Relaxed point defects in RbSmS2 (R-3m)

Each is one defect in a periodic cell, named by the atoms that it adds and removes. Nearby atoms may have rearranged, and its site needn't be the most stable one. Unless it was free, the lattice is the bulk crystal's, which may come from another functional.

One S vacancy (Rb12S23Sm12, charge +2), loosely relaxed in r2SCAN:
47
Lattice="-8.3086 2.3985 -7.6744 -2.0772 -8.3947 -7.6744 -10.3858 1.1992 7.6744" pbc="T T T"
Rb -10.384 -5.993 -15.332
Sm -10.377 -3.353 -11.69
S -6.289 -6.033 -10.021
S -12.402 -2.422 -10.021
S -8.371 -2.426 -10.022
Rb -16.613 -4.772 -7.7
Rb -4.179 -4.808 -7.69
Rb -10.363 -1.188 -7.682
Rb -6.256 -1.211 -7.689
Rb -12.533 -4.751 -7.597
Rb -8.243 -4.758 -7.59
S -12.551 -0.048 -5.402
S -8.297 -7.2 -5.342
S -18.753 -3.629 -5.265
S -14.562 -3.609 -5.318
S -10.387 -3.583 -5.342
S -6.213 -3.584 -5.313
S -4.088 -7.23 -5.25
S -8.308 0.079 -5.249
Sm -10.615 1.069 -4.019
Sm -6.015 1.087 -4.017
Sm -14.482 -6 -3.81
Sm -10.357 -5.977 -3.84
Sm -6.223 -6.001 -3.831
Sm -16.633 -2.405 -3.817
Sm -12.498 -2.444 -3.814
Sm -8.312 -2.385 -3.831
Sm -4.161 -2.397 -3.789
Sm -14.601 1.195 -3.814
S -10.387 -1.141 -2.358
S -12.416 2.372 -2.359
S -12.452 -4.797 -2.32
S -8.29 -4.784 -2.342
S -14.558 -1.208 -2.33
S -2.07 -1.194 -2.327
S -6.226 -1.13 -2.345
S -16.613 2.412 -2.319
Rb -10.365 -3.602 -0.026
Rb -6.261 -3.612 -0.02
Rb -12.448 0.011 -0.049
Rb -4.134 0.017 -0.009
Rb -8.308 -0.078 0.079
S -12.463 -2.313 2.279
S -14.467 1.161 2.276
S -10.369 1.213 2.329
S -8.333 -2.409 2.356
Sm -10.36 -1.143 3.865

One S vacancy (Rb12S23Sm12, charge +1, atomic moments summing to 0.3 μB), loosely relaxed in r2SCAN:
47
Lattice="-8.3086 2.3985 -7.6744 -2.0772 -8.3947 -7.6744 -10.3858 1.1992 7.6744" pbc="T T T"
Rb -10.386 -5.994 -15.336
Sm -10.382 -3.496 -11.589
S -6.257 -6.01 -10.018
S -12.433 -2.405 -10.023
S -8.336 -2.409 -10.018
Rb -16.616 -4.78 -7.691
Rb -12.476 -4.787 -7.66
Rb -8.302 -4.791 -7.656
Rb -4.167 -4.802 -7.687
Rb -10.372 -1.191 -7.681
Rb -6.245 -1.203 -7.687
S -8.306 -7.198 -5.345
S -4.129 -7.207 -5.299
S -18.719 -3.61 -5.309
S -14.544 -3.603 -5.336
S -10.389 -3.59 -5.346
S -6.226 -3.592 -5.334
S -12.474 -0.003 -5.348
S -8.308 0.032 -5.298
Sm -10.481 1.147 -3.917
Sm -6.144 1.155 -3.914
Sm -14.513 -5.997 -3.828
Sm -10.369 -5.984 -3.841
Sm -6.234 -5.999 -3.837
Sm -16.624 -2.4 -3.834
Sm -12.478 -2.423 -3.825
Sm -8.315 -2.396 -3.837
Sm -4.158 -2.397 -3.816
Sm -14.572 1.202 -3.826
S -12.458 -4.798 -2.33
S -8.298 -4.789 -2.337
S -14.548 -1.201 -2.336
S -10.387 -1.169 -2.346
S -6.225 -1.167 -2.348
S -2.074 -1.195 -2.335
S -16.618 2.407 -2.33
S -12.44 2.386 -2.346
Rb -10.372 -3.601 -0.016
Rb -6.238 -3.599 -0.003
Rb -12.464 0.002 -0.013
Rb -8.309 -0.011 0.015
Rb -4.142 0.012 -0.008
S -12.457 -2.393 2.319
S -8.318 -2.395 2.338
S -14.536 1.206 2.318
S -10.376 1.208 2.329
Sm -10.375 -1.171 3.846

One Sm vacancy (Rb12S24Sm11, charge -3), relaxed in r2SCAN:
47
Lattice="-8.3086 2.3985 -7.6744 -2.0772 -8.3947 -7.6744 -10.3858 1.1992 7.6744" pbc="T T T"
Sm -10.388 -3.599 -11.517
S -10.387 -6.003 -9.991
S -6.267 -5.991 -10.024
S -12.412 -2.399 -10.007
S -8.32 -2.439 -10.025
Rb -16.664 -4.782 -7.763
Rb -4.247 -4.79 -7.664
Rb -6.268 -1.291 -7.668
Rb -10.347 -1.117 -7.689
Rb -12.411 -4.821 -7.593
Rb -8.376 -4.841 -7.589
Rb -14.427 -1.14 -7.648
S -8.102 -7.3 -5.432
S -18.689 -3.599 -5.365
S -14.555 -3.595 -5.388
S -10.367 -3.377 -5.434
S -4.118 -7.209 -5.333
S -6.237 -3.603 -5.329
S -12.443 0.011 -5.299
S -8.295 0.031 -5.335
Sm -14.442 -5.993 -3.868
Sm -6.326 -6.009 -3.813
Sm -12.413 -2.481 -3.843
Sm -8.365 -2.482 -3.812
Sm -16.614 -2.401 -3.842
Sm -4.153 -2.403 -3.841
Sm -10.384 1.192 -3.841
Sm -6.228 1.192 -3.842
Sm -14.588 1.273 -3.84
S -14.556 -1.217 -2.383
S -2.07 -1.203 -2.353
S -12.666 -4.7 -2.25
S -10.382 -1.185 -2.291
S -6.203 -1.163 -2.333
S -12.444 2.386 -2.296
S -8.1 -4.681 -2.216
S -16.632 2.17 -2.248
Rb -12.392 -7.159 -0.094
Rb -10.392 -3.656 -0.09
Rb -12.573 -0.068 -0.035
Rb -4.06 -0.015 -0.018
Rb -8.298 0.049 0.082
S -10.592 1.075 2.207
S -12.487 -2.442 2.326
S -8.31 -2.422 2.283
S -14.588 1.191 2.323
Sm -10.324 -1.124 3.806

One Sm vacancy (Rb12S24Sm11, charge -2, atomic moments summing to 0.6 μB), relaxed in r2SCAN:
47
Lattice="-8.3086 2.3985 -7.6744 -2.0772 -8.3947 -7.6744 -10.3858 1.1992 7.6744" pbc="T T T"
Sm -10.385 -3.602 -11.516
S -10.379 -5.999 -9.992
S -6.257 -5.994 -10.021
S -12.417 -2.399 -10.006
S -8.316 -2.432 -10.022
Rb -16.657 -4.784 -7.75
Rb -4.238 -4.793 -7.655
Rb -6.265 -1.283 -7.655
Rb -14.441 -1.147 -7.651
Rb -10.348 -1.126 -7.701
Rb -12.418 -4.817 -7.608
Rb -8.365 -4.835 -7.6
S -8.119 -7.295 -5.415
S -18.697 -3.605 -5.366
S -14.551 -3.589 -5.385
S -10.371 -3.393 -5.417
S -4.127 -7.204 -5.337
S -6.24 -3.609 -5.322
S -12.436 0.014 -5.314
S -8.298 0.026 -5.336
Sm -14.479 -5.991 -3.878
Sm -16.623 -2.408 -3.855
Sm -6.291 -6.011 -3.803
Sm -12.43 -2.45 -3.847
Sm -8.349 -2.449 -3.81
Sm -4.153 -2.402 -3.841
Sm -14.568 1.243 -3.836
Sm -10.377 1.201 -3.829
Sm -6.229 1.194 -3.841
S -14.563 -1.222 -2.369
S -2.064 -1.197 -2.359
S -12.651 -4.706 -2.267
S -10.39 -1.184 -2.299
S -6.206 -1.168 -2.33
S -16.629 2.184 -2.265
S -12.448 2.38 -2.297
S -8.121 -4.692 -2.237
Rb -12.404 -7.165 -0.082
Rb -10.392 -3.646 -0.075
Rb -12.559 -0.061 -0.031
Rb -4.068 -0.013 -0.028
Rb -8.3 0.039 0.067
S -10.571 1.087 2.229
S -12.487 -2.438 2.322
S -8.301 -2.421 2.291
S -14.582 1.191 2.321
Sm -10.343 -1.158 3.801

One interstitial S atom (Rb12S25Sm12, charge -2), relaxed in r2SCAN:
49
Lattice="-8.3086 2.3985 -7.6744 -2.0772 -8.3947 -7.6744 -10.3858 1.1992 7.6744" pbc="T T T"
Sm -10.401 -3.652 -11.382
S -6.233 -5.997 -9.979
S -12.459 -2.357 -9.974
S -8.309 -2.401 -9.98
S -10.51 -6.068 -9.875
Rb -4.179 -4.857 -7.69
Rb -14.494 -1.173 -7.659
Rb -6.295 -1.193 -7.69
Rb -20.722 -4.768 -7.606
Rb -16.642 -4.772 -7.646
Rb -8.339 -4.816 -7.633
Rb -12.494 -4.746 -7.645
Rb -10.382 -1.206 -7.65
S -6.213 -3.587 -5.371
S -4.17 -7.256 -5.307
S -8.237 -7.175 -5.308
S -18.716 -3.61 -5.255
S -14.555 -3.61 -5.348
S -10.333 -3.547 -5.307
S -12.49 -0.016 -5.314
S -8.369 0.017 -5.307
Sm -4.028 -2.326 -3.971
Sm -14.525 -6.108 -3.927
Sm -12.466 -2.452 -3.862
Sm -14.588 1.224 -3.863
Sm -6.175 -5.955 -3.829
Sm -16.663 -2.426 -3.827
Sm -8.243 -2.37 -3.829
Sm -10.396 1.193 -3.831
Sm -10.302 -5.949 -3.713
Sm -6.285 1.212 -3.709
S -10.361 -1.259 -2.36
S -14.587 -1.226 -2.393
S -12.502 2.45 -2.36
S -12.458 -4.79 -2.312
S -8.184 -4.726 -2.273
S -6.193 -1.218 -2.299
S -16.608 2.399 -2.31
S -2.043 -1.181 -2.095
Rb -12.496 -0.017 -0.47
Rb -10.379 -3.629 0.029
Rb -8.28 -0.052 0.03
Rb -4.157 0.005 0.025
S -12.506 -2.86 2.303
S -8.327 -2.406 2.327
S -14.96 1.395 2.3
S -9.94 1.456 2.306
S -12.418 0.026 2.38
Sm -10.475 -1.128 3.749

One interstitial S atom (Rb12S25Sm12, charge -1, atomic moments summing to 0.6 μB), relaxed in r2SCAN:
49
Lattice="-8.3086 2.3985 -7.6744 -2.0772 -8.3947 -7.6744 -10.3858 1.1992 7.6744" pbc="T T T"
Rb -10.37 -5.988 -15.291
Sm -10.41 -3.643 -11.424
S -6.251 -5.997 -9.989
S -12.459 -2.361 -9.984
S -8.32 -2.413 -9.99
S -10.483 -6.052 -9.916
Rb -12.501 -4.773 -7.663
Rb -4.198 -4.842 -7.68
Rb -14.502 -1.178 -7.658
Rb -6.293 -1.217 -7.682
Rb -16.624 -4.817 -7.631
Rb -8.336 -4.813 -7.635
Rb -10.389 -1.225 -7.645
S -8.278 -7.169 -5.294
S -4.178 -7.233 -5.312
S -18.739 -3.624 -5.306
S -14.556 -3.631 -5.344
S -10.347 -3.586 -5.295
S -6.203 -3.582 -5.344
S -12.488 -0.014 -5.331
S -8.353 -0.002 -5.313
Sm -16.687 -2.437 -3.86
Sm -12.469 -2.439 -3.875
Sm -4.019 -2.319 -3.931
Sm -14.58 1.214 -3.874
Sm -14.526 -6.036 -3.834
Sm -6.189 -5.953 -3.824
Sm -8.249 -2.385 -3.825
Sm -10.402 1.188 -3.839
Sm -10.273 -5.931 -3.659
Sm -6.284 1.202 -3.749
S -14.637 -1.256 -2.442
S -10.372 -1.246 -2.364
S -12.496 2.43 -2.364
S -12.463 -4.772 -2.288
S -6.197 -1.215 -2.31
S -16.597 2.386 -2.288
S -8.206 -4.739 -2.241
S -2.07 -1.196 -2.134
Rb -12.623 -0.098 -0.511
Rb -10.404 -3.597 0.043
Rb -8.303 -0.046 0.01
Rb -4.177 0.01 0.029
S -12.545 -2.707 2.334
S -8.346 -2.396 2.329
S -12.077 0.233 2.283
S -14.853 1.281 2.333
S -9.961 1.44 2.358
Sm -10.416 -1.164 3.834

One interstitial Rb atom (Rb13S24Sm12, charge +1), relaxed in r2SCAN:
49
Lattice="-8.3086 2.3985 -7.6744 -2.0772 -8.3947 -7.6744 -10.3858 1.1992 7.6744" pbc="T T T"
Sm -10.4 -3.63 -11.484
S -10.409 -6.011 -9.966
S -6.261 -6.007 -10.036
S -12.465 -2.404 -9.968
S -8.333 -2.421 -10.036
Rb -4.177 -5.393 -7.773
Rb -6.762 -0.923 -7.776
Rb -16.619 -4.792 -7.665
Rb -8.302 -4.794 -7.673
Rb -20.738 -4.778 -7.648
Rb -12.427 -4.726 -7.647
Rb -14.576 -1.221 -7.638
Rb -10.449 -1.209 -7.636
S -8.284 -7.175 -5.341
S -4.165 -7.249 -5.281
S -18.724 -3.617 -5.334
S -14.542 -3.621 -5.345
S -10.355 -3.589 -5.341
S -6.232 -3.598 -5.301
S -12.47 -0.004 -5.332
S -8.359 0.016 -5.282
Sm -16.638 -2.411 -3.873
Sm -12.451 -2.413 -3.859
Sm -14.548 1.215 -3.859
Sm -14.524 -5.988 -3.843
Sm -10.339 -5.971 -3.825
Sm -6.235 -5.993 -3.814
Sm -8.308 -2.404 -3.814
Sm -10.405 1.186 -3.814
Sm -6.265 1.201 -3.809
Sm -4.145 -2.394 -3.655
S -14.55 -1.207 -2.459
S -12.431 -4.8 -2.347
S -8.291 -4.787 -2.312
S -10.375 -1.236 -2.337
S -6.237 -1.2 -2.294
S -2.042 -1.181 -2.279
S -16.602 2.426 -2.346
S -12.487 2.424 -2.338
Rb -11.911 0.318 -0.091
Rb -10.382 -3.603 0.009
Rb -4.194 -0.051 0.037
Rb -8.229 -0.005 0.027
Rb -14.515 -1.183 0.523
S -8.328 -2.39 2.328
S -12.446 -2.414 2.39
S -14.544 1.222 2.389
S -10.329 1.232 2.396
Sm -10.368 -1.191 3.83

One interstitial Sm atom (Rb12S24Sm13, charge +3), loosely relaxed in r2SCAN:
49
Lattice="-8.3086 2.3985 -7.6744 -2.0772 -8.3947 -7.6744 -10.3858 1.1992 7.6744" pbc="T T T"
Sm -10.423 -3.674 -11.518
S -6.277 -6.098 -10.1
S -8.417 -2.39 -10.1
S -10.409 -6.011 -10.017
S -12.462 -2.424 -10
Rb -4.206 -5.454 -7.863
Rb -6.824 -0.918 -7.864
Rb -20.718 -4.766 -7.65
Rb -8.325 -4.806 -7.714
Rb -16.6 -4.746 -7.692
Rb -12.432 -4.702 -7.637
Rb -14.598 -1.233 -7.606
Rb -10.489 -1.202 -7.611
S -6.09 -3.518 -5.484
S -4.168 -7.257 -5.318
S -8.271 -7.206 -5.329
S -18.699 -3.602 -5.331
S -14.546 -3.564 -5.253
S -10.375 -3.56 -5.329
S -8.368 0.018 -5.318
S -12.538 -0.045 -5.246
Sm -14.466 -5.974 -3.866
Sm -10.318 -5.957 -3.857
Sm -6.221 -6.03 -3.843
Sm -16.692 -2.443 -3.81
Sm -12.418 -2.424 -3.792
Sm -8.33 -2.375 -3.843
Sm -14.539 1.25 -3.793
Sm -10.423 1.177 -3.847
Sm -6.316 1.204 -3.844
Sm -4.122 -2.38 -3.461
S -12.42 -4.833 -2.365
S -8.24 -4.759 -2.393
S -16.626 2.453 -2.366
S -10.32 -1.236 -2.348
S -6.253 -1.187 -2.325
S -2.012 -1.162 -2.29
S -12.462 2.471 -2.348
S -14.555 -1.209 -1.95
Rb -11.879 0.336 -0.171
Rb -10.332 -3.61 -0.018
Rb -8.21 -0.023 0.038
Rb -4.209 -0.089 0.064
Sm -14.526 -1.193 0.816
S -12.578 -2.322 2.203
S -14.532 1.06 2.202
S -8.283 -2.422 2.422
S -10.322 1.235 2.356
Sm -10.328 -1.147 3.809

One interstitial Sm atom (Rb12S24Sm13, charge +2, atomic moments summing to 0.6 μB), loosely relaxed in r2SCAN:
49
Lattice="-8.3086 2.3985 -7.6744 -2.0772 -8.3947 -7.6744 -10.3858 1.1992 7.6744" pbc="T T T"
Sm -10.422 -3.65 -11.525
S -6.277 -6.083 -10.09
S -8.402 -2.399 -10.082
S -10.407 -5.999 -10.015
S -12.466 -2.452 -9.99
Rb -4.202 -5.426 -7.859
Rb -6.796 -0.919 -7.864
Rb -20.716 -4.768 -7.653
Rb -8.334 -4.811 -7.704
Rb -16.601 -4.735 -7.695
Rb -12.432 -4.717 -7.636
Rb -14.579 -1.223 -7.618
Rb -10.492 -1.198 -7.628
S -6.154 -3.529 -5.485
S -4.173 -7.255 -5.331
S -8.269 -7.228 -5.33
S -18.694 -3.605 -5.327
S -14.538 -3.578 -5.266
S -10.392 -3.555 -5.326
S -8.366 0.014 -5.327
S -12.527 -0.041 -5.25
Sm -14.474 -5.989 -3.856
Sm -10.313 -5.958 -3.86
Sm -8.299 -2.388 -3.851
Sm -6.222 -6.009 -3.843
Sm -16.668 -2.43 -3.801
Sm -12.435 -2.415 -3.778
Sm -14.552 1.226 -3.785
Sm -10.416 1.182 -3.848
Sm -6.314 1.194 -3.834
Sm -4.107 -2.423 -3.538
S -12.415 -4.833 -2.361
S -8.252 -4.762 -2.375
S -10.312 -1.227 -2.353
S -16.63 2.456 -2.369
S -12.46 2.471 -2.353
S -6.25 -1.178 -2.32
S -2.011 -1.145 -2.267
S -14.554 -1.225 -1.952
Rb -11.907 0.319 -0.167
Rb -10.337 -3.6 -0.015
Rb -4.207 -0.101 0.037
Rb -8.219 -0.024 0.03
Sm -14.538 -1.172 0.884
S -12.52 -2.33 2.21
S -14.529 1.122 2.201
S -8.281 -2.423 2.414
S -10.322 1.234 2.353
Sm -10.378 -1.166 3.8

S in place of one Rb atom (Rb11S25Sm12, charge +1), relaxed in r2SCAN:
48
Lattice="-8.3086 2.3985 -7.6744 -2.0772 -8.3947 -7.6744 -10.3858 1.1992 7.6744" pbc="T T T"
Sm -10.409 -3.591 -11.497
S -10.4 -6.047 -10.065
S -6.226 -6.034 -10.006
S -8.296 -2.435 -9.983
S -12.534 -2.35 -10.011
Rb -8.336 -4.86 -7.708
Rb -16.807 -4.848 -7.654
Rb -12.492 -4.843 -7.684
Rb -10.465 -1.381 -7.68
S -8.435 1.868 -7.621
S -8.514 0.569 -5.945
S -8.304 -7.213 -5.383
S -10.378 -3.644 -5.354
S -6.337 -3.615 -5.403
S -12.451 -0.024 -5.39
S -4.224 -7.108 -5.25
S -18.692 -3.557 -5.284
S -14.547 -3.642 -5.341
Sm -4.395 -2.512 -3.973
Sm -10.414 -6.079 -3.855
Sm -12.463 -2.39 -3.856
Sm -14.524 1.158 -3.898
Sm -10.477 1.291 -3.869
Sm -6.168 1.291 -3.859
Sm -6.284 -6.062 -3.822
Sm -14.465 -5.898 -3.811
Sm -8.394 -2.605 -3.75
Sm -16.612 -2.4 -3.806
S -6.324 -1.185 -2.461
S -16.497 2.358 -2.451
S -12.421 -4.761 -2.387
S -10.338 -1.156 -2.441
S -8.366 -4.825 -2.289
S -14.517 -1.216 -2.332
S -12.498 2.388 -2.325
S -1.342 -1.099 -1.575
Rb -16.651 0.128 -0.061
Rb -14.453 -3.72 -0.004
Rb -10.513 -3.682 0.04
Rb -6.269 -3.6 0.005
Rb -12.47 -0.028 0.019
Rb -8.323 -0.024 -0.028
Rb -4.034 -0.018 0.023
S -8.323 -2.444 2.324
S -10.446 1.141 2.39
S -14.475 1.162 2.45
S -12.488 -2.31 2.471
Sm -10.272 -1.253 3.886

S in place of one Rb atom (Rb11S25Sm12, charge +3), loosely relaxed in r2SCAN:
48
Lattice="-8.3086 2.3985 -7.6744 -2.0772 -8.3947 -7.6744 -10.3858 1.1992 7.6744" pbc="T T T"
S -10.372 -5.521 -14.667
Sm -10.359 -3.503 -11.45
S -6.316 -5.954 -10.152
S -10.386 -5.963 -10.067
S -12.471 -2.454 -10.086
S -8.261 -2.443 -10.105
Rb -16.631 -4.841 -7.748
Rb -12.466 -4.798 -7.673
Rb -8.359 -4.763 -7.717
Rb -4.284 -4.659 -7.674
Rb -14.515 -1.215 -7.696
Rb -10.292 -1.11 -7.742
Rb -6.329 -1.093 -7.707
S -3.714 -7.373 -5.76
S -19.109 -3.794 -5.755
S -12.408 0.088 -5.45
S -8.28 -7.147 -5.384
S -6.302 -3.622 -5.356
S -10.464 -3.663 -5.253
S -8.331 -0.051 -5.315
S -14.483 -3.63 -5.244
Sm -12.422 -2.162 -4.054
Sm -14.747 -6.134 -3.921
Sm -10.297 -6.128 -3.894
Sm -8.35 -2.41 -3.856
Sm -4.173 -2.446 -3.895
Sm -14.509 1.263 -3.89
Sm -6.38 -5.871 -3.751
Sm -16.396 -2.275 -3.754
Sm -10.321 1.149 -3.817
Sm -6.315 1.069 -3.804
S -12.38 2.464 -2.471
S -14.426 -1.153 -2.354
S -10.438 -1.201 -2.368
S -2.138 -1.242 -2.429
S -16.557 2.355 -2.416
S -8.362 -4.814 -2.309
S -6.259 -1.244 -2.348
S -12.455 -5.612 -0.975
Rb -4.102 0.04 -0.138
Rb -10.287 -3.444 0.033
Rb -8.321 0.014 -0.011
Rb -12.431 0.061 -0.011
S -12.462 -2.426 2.3
S -8.255 -2.418 2.328
S -14.611 1.179 2.281
S -10.408 1.276 2.417
Sm -10.387 -1.173 3.822

S in place of one Rb atom (Rb11S25Sm12, charge -1), loosely relaxed in r2SCAN:
48
Lattice="-8.3086 2.3985 -7.6744 -2.0772 -8.3947 -7.6744 -10.3858 1.1992 7.6744" pbc="T T T"
Sm -10.393 -3.566 -11.543
S -10.39 -5.975 -10.061
S -6.164 -5.961 -9.982
S -12.483 -2.354 -10.014
S -8.299 -2.371 -10.027
Rb -10.408 -1.247 -7.753
Rb -16.781 -4.818 -7.68
Rb -12.484 -4.787 -7.727
Rb -8.289 -4.779 -7.686
S -8.894 1.209 -6.493
S -8.3 -7.18 -5.396
S -14.554 -3.586 -5.386
S -10.364 -3.601 -5.362
S -12.483 -0.025 -5.388
S -4.227 -6.992 -5.287
S -18.656 -3.563 -5.27
S -6.277 -3.586 -5.34
S -8.073 -0.173 -5.199
Sm -10.317 1.253 -4.067
Sm -14.51 -5.994 -3.861
Sm -10.417 -6.03 -3.867
Sm -12.458 -2.395 -3.862
Sm -4.169 -2.372 -3.881
Sm -16.594 -2.349 -3.858
Sm -14.528 1.222 -3.89
Sm -6.244 -5.989 -3.833
Sm -6.127 1.299 -3.77
Sm -8.343 -2.533 -3.737
S -12.461 -4.788 -2.413
S -10.396 -1.18 -2.381
S -6.237 -1.178 -2.353
S -2.092 -1.203 -2.444
S -16.6 2.396 -2.434
S -12.444 2.382 -2.4
S -8.367 -4.84 -2.281
S -14.527 -1.171 -2.347
Rb -12.461 0.024 -0.053
Rb -8.311 0.005 -0.053
Rb -16.689 0.144 -0.058
Rb -10.497 -3.712 0
Rb -14.476 -3.624 -0.023
Rb -6.246 -3.584 -0.014
Rb -3.922 -0.026 -0.007
S -12.469 -2.374 2.298
S -8.32 -2.398 2.277
S -14.548 1.237 2.31
S -10.387 1.208 2.274
Sm -10.389 -1.181 3.818

S in place of one Rb atom (Rb11S25Sm12, charge -3), loosely relaxed in r2SCAN:
48
Lattice="-8.3086 2.3985 -7.6744 -2.0772 -8.3947 -7.6744 -10.3858 1.1992 7.6744" pbc="T T T"
Sm -10.386 -3.55 -11.466
S -6.218 -5.978 -9.994
S -12.518 -2.368 -9.99
S -10.406 -5.994 -9.919
S -8.314 -2.448 -9.933
S -8.345 1.141 -8.377
Rb -4.062 -4.952 -7.672
Rb -12.503 -4.765 -7.657
Rb -8.308 -4.819 -7.691
Rb -10.342 -1.11 -7.668
Rb -16.939 -4.766 -7.646
S -8.201 -7.19 -5.468
S -10.373 -3.572 -5.378
S -6.338 -3.639 -5.384
S -14.596 -3.541 -5.398
S -12.369 -0.017 -5.374
S -4.145 -7.177 -5.194
S -18.719 -3.569 -5.217
S -8.317 -0.041 -5.127
Sm -4.222 -2.429 -3.969
Sm -14.482 1.17 -3.954
Sm -14.591 -5.975 -3.908
Sm -10.355 -5.994 -3.89
Sm -12.465 -2.409 -3.862
Sm -6.246 -6.028 -3.81
Sm -8.331 -2.392 -3.79
Sm -16.656 -2.346 -3.813
Sm -10.354 1.197 -3.791
Sm -6.268 1.201 -3.801
S -2.487 -1.066 -2.593
S -12.46 -4.769 -2.457
S -16.221 2.523 -2.545
S -8.311 -4.792 -2.295
S -14.507 -1.21 -2.334
S -10.435 -1.238 -2.261
S -6.243 -1.218 -2.302
S -12.452 2.382 -2.289
Rb -10.508 -3.737 0.05
Rb -6.233 -3.552 0.005
Rb -3.737 -0.026 0.029
Rb -16.68 0.116 0.002
Rb -12.478 -0.013 0.059
Rb -8.323 -0.045 0.054
S -14.649 1.266 2.239
S -12.483 -2.42 2.381
S -8.319 -2.404 2.38
S -10.382 1.206 2.382
Sm -10.399 -0.95 4.459

S in place of one Rb atom (Rb11S25Sm12, charge +2, atomic moments summing to 0.6 μB), relaxed in r2SCAN:
48
Lattice="-8.3086 2.3985 -7.6744 -2.0772 -8.3947 -7.6744 -10.3858 1.1992 7.6744" pbc="T T T"
Sm -10.401 -3.592 -11.518
S -10.401 -6.055 -10.102
S -6.202 -6.016 -9.997
S -12.538 -2.371 -10.039
S -8.304 -2.417 -9.983
Rb -8.36 -4.867 -7.703
Rb -12.473 -4.846 -7.684
Rb -10.509 -1.445 -7.671
S -8.45 1.887 -7.666
Rb -16.738 -4.846 -7.635
S -8.448 0.594 -6.093
S -8.341 -7.222 -5.35
S -14.538 -3.598 -5.362
S -6.358 -3.631 -5.4
S -12.454 -0.003 -5.377
S -4.214 -7.133 -5.309
S -10.373 -3.66 -5.324
S -18.681 -3.562 -5.298
Sm -4.407 -2.527 -3.99
Sm -14.469 -5.836 -3.87
Sm -14.53 1.169 -3.866
Sm -10.498 1.301 -3.852
Sm -10.424 -6.079 -3.821
Sm -6.287 -6.069 -3.839
Sm -16.613 -2.39 -3.812
Sm -12.444 -2.382 -3.849
Sm -6.114 1.315 -3.826
Sm -8.394 -2.648 -3.706
S -6.325 -1.182 -2.484
S -10.327 -1.146 -2.452
S -12.439 -4.767 -2.373
S -16.546 2.353 -2.353
S -8.351 -4.86 -2.266
S -14.508 -1.215 -2.346
S -12.475 2.379 -2.325
S -1.407 -1.06 -1.476
Rb -16.552 -0.006 -0.072
Rb -14.454 -3.684 -0.01
Rb -10.505 -3.673 0.037
Rb -6.263 -3.584 -0.004
Rb -12.448 -0.034 0.023
Rb -8.336 -0.011 -0.033
Rb -4.179 0.006 0.042
S -8.326 -2.421 2.33
S -10.445 1.139 2.418
S -12.481 -2.304 2.475
S -14.473 1.163 2.454
Sm -10.257 -1.272 3.855

S in place of one Rb atom (Rb11S25Sm12, charge -2, atomic moments summing to 0.6 μB), loosely relaxed in r2SCAN:
48
Lattice="-8.3086 2.3985 -7.6744 -2.0772 -8.3947 -7.6744 -10.3858 1.1992 7.6744" pbc="T T T"
Sm -10.38 -3.589 -11.494
S -10.387 -5.997 -9.951
S -6.221 -5.982 -9.974
S -12.484 -2.388 -9.987
S -8.316 -2.449 -9.963
Rb -4.075 -4.907 -7.657
Rb -8.315 -4.799 -7.668
Rb -10.312 -1.086 -7.672
Rb -6.36 -1 -7.685
Rb -16.738 -4.771 -7.63
Rb -12.47 -4.779 -7.647
S -8.269 -7.181 -5.39
S -6.312 -3.629 -5.375
S -12.384 -0.013 -5.369
S -18.697 -3.599 -5.256
S -14.567 -3.585 -5.345
S -10.376 -3.586 -5.344
S -4.158 -7.187 -5.25
S -8.306 -0.027 -5.2
Sm -4.227 -2.444 -3.93
Sm -14.492 1.164 -3.91
Sm -14.554 -5.989 -3.807
Sm -10.369 -6 -3.809
Sm -6.232 -6.021 -3.808
Sm -16.643 -2.375 -3.809
Sm -12.46 -2.4 -3.838
Sm -8.319 -2.391 -3.793
Sm -10.361 1.206 -3.812
Sm -6.243 1.194 -3.809
S -12.456 -4.739 -2.401
S -2.446 -1.167 -2.438
S -16.272 2.446 -2.43
S -8.304 -4.793 -2.289
S -14.527 -1.201 -2.319
S -10.413 -1.215 -2.279
S -6.254 -1.208 -2.294
S -12.439 2.387 -2.298
Rb -6.227 -3.574 0.02
Rb -12.48 -0.008 0.041
Rb -3.994 0.023 0.037
Rb -10.47 -3.718 0.052
Rb -8.332 -0.028 0.052
S -14.583 1.225 2.3
S -12.448 -2.39 2.392
S -8.337 -2.39 2.387
S -10.392 1.195 2.4
Sm -10.392 -1.064 4.169
S -10.572 0.125 6.577

S in place of one Sm atom (Rb12S25Sm11, charge +1), relaxed in r2SCAN:
48
Lattice="-8.3086 2.3985 -7.6744 -2.0772 -8.3947 -7.6744 -10.3858 1.1992 7.6744" pbc="T T T"
Sm -10.371 -3.606 -11.445
S -10.374 -6.004 -9.977
S -6.16 -6.025 -9.999
S -12.537 -2.441 -9.989
S -8.287 -2.343 -9.997
Rb -10.389 -1.169 -7.712
Rb -16.571 -4.823 -7.579
Rb -12.414 -4.84 -7.602
Rb -8.35 -4.834 -7.613
Rb -4.172 -4.806 -7.644
Rb -14.552 -1.22 -7.627
Rb -6.236 -1.226 -7.645
Rb -8.335 2.37 -7.592
S -8.168 -7.29 -5.409
S -10.388 -3.454 -5.403
S -4.114 -7.214 -5.326
S -18.686 -3.607 -5.292
S -14.515 -3.611 -5.292
S -6.263 -3.628 -5.318
S -12.433 0.003 -5.342
S -8.294 0.024 -5.325
Sm -14.563 -6.104 -3.952
Sm -6.222 -6.104 -3.941
Sm -12.384 -2.367 -3.934
Sm -8.386 -2.359 -3.939
Sm -14.461 1.235 -3.936
Sm -4.219 -2.451 -3.788
Sm -16.588 -2.394 -3.785
Sm -10.358 1.203 -3.783
Sm -6.221 1.196 -3.771
S -10.402 -6.014 -3.35
S -12.07 -5.046 -2.451
S -8.716 -5.043 -2.459
S -2.069 -1.209 -2.355
S -6.294 -1.263 -2.316
S -14.502 -1.19 -2.342
S -10.381 -1.227 -2.319
S -12.473 2.397 -2.318
Rb -12.495 -0.033 -0.024
Rb -4.117 -0.041 -0.04
Rb -10.374 -3.563 0.098
Rb -8.308 0.042 0.071
S -12.514 -2.439 2.348
S -10.511 1.113 2.282
S -14.589 1.156 2.348
S -8.295 -2.388 2.381
Sm -10.478 -1.185 3.722
S -8.316 0.444 5.219
